Relaxed crystal structures

RbGdO2 (R-3m), relaxed in PBE:
{"group": "R-3m", "cell": {"a": 3.569, "c": 19.712}, "sites": [["Rb", "3a", 0, 0, 0], ["Gd", "3b", 0, 0, 0.5], ["O", "6c", 0, 0, 0.2257]]}

Cs5GdO4 (I-4), relaxed in PBE:
{"group": "I-4", "cell": {"a": 10.002, "c": 7.223}, "sites": [["Gd", "2a", 0, 0, 0], ["Cs", "2b", 0, 0, 0.5], ["Cs", "8g", 0.3314, 0.1489, 0.0422], ["O", "8g", 0.1682, -0.0738, 0.1667]]}

Cs5GdO4 (I-4), relaxed in PBE:
{"group": "I-4", "cell": {"a": 9.317, "c": 6.91}, "sites": [["Gd", "2a", 0, 0, 0], ["Cs", "2d", 0, 0.5, 0.75], ["Cs", "8g", 0.347, 0.2753, -0.1156], ["O", "8g", 0.1834, -0.0574, 0.186]]}

Cs5GdO4 (R3), relaxed in PBE:
{"group": "R3", "cell": {"a": 7.901, "c": 18.344}, "sites": [["Gd", "3a", 0, 0, 0], ["O", "3a", 0, 0, 0.1234], ["O", "9b", 0.273, 0.0132, -0.0331], ["Cs", "3a", 0, 0, 0.3006], ["Cs", "3a", 0, 0, 0.6556], ["Cs", "9b", 0.3363, -0.0079, 0.1496]]}

Cs4KGdO4 (R3), relaxed in PBE:
{"group": "R3", "cell": {"a": 7.705, "c": 18.159}, "sites": [["Gd", "3a", 0, 0, 0], ["O", "3a", 0, 0, 0.124], ["O", "9b", 0.291, 0.0383, -0.0325], ["Cs", "3a", 0, 0, 0.2958], ["K", "3a", 0, 0, 0.6423], ["Cs", "9b", 0.3551, 0.0051, 0.1449]]}

Cs5GdO4 (P42/n), relaxed in PBE:
{"group": "P4_2/n", "origin": 1, "cell": {"a": 10.103, "c": 7.228}, "sites": [["Gd", "2a", 0, 0, 0], ["Cs", "2b", 0, 0, 0.5], ["Cs", "8g", 0.3301, 0.1532, -0.0375], ["O", "8g", 0.1669, -0.07, 0.1682]]}

Cs5GdO3S (P1), relaxed in PBE:
{"group": "P1", "cell": {"a": 7.29, "b": 7.647, "c": 7.513, "alpha": 113.62, "beta": 108.67, "gamma": 96.29}, "sites": [["Cs", "1a", 0.1842, 0.5746, 0.3878], ["Cs", "1a", 0.3632, 0.6623, 0.9781], ["Cs", "1a", 0.5009, 0.1254, 0.9106], ["Cs", "1a", 0.7624, 0.4629, 0.7196], ["Cs", "1a", 0.881, 0.9791, 0.4751], ["Gd", "1a", 0, 0, 0], ["O", "1a", 0.0694, 0.7967, 0.7462], ["O", "1a", 0.7187, 0.8486, 0.9748], ["O", "1a", 0.9539, 0.255, 0.9585], ["S", "1a", 0.3148, 0.0871, 0.3805]]}
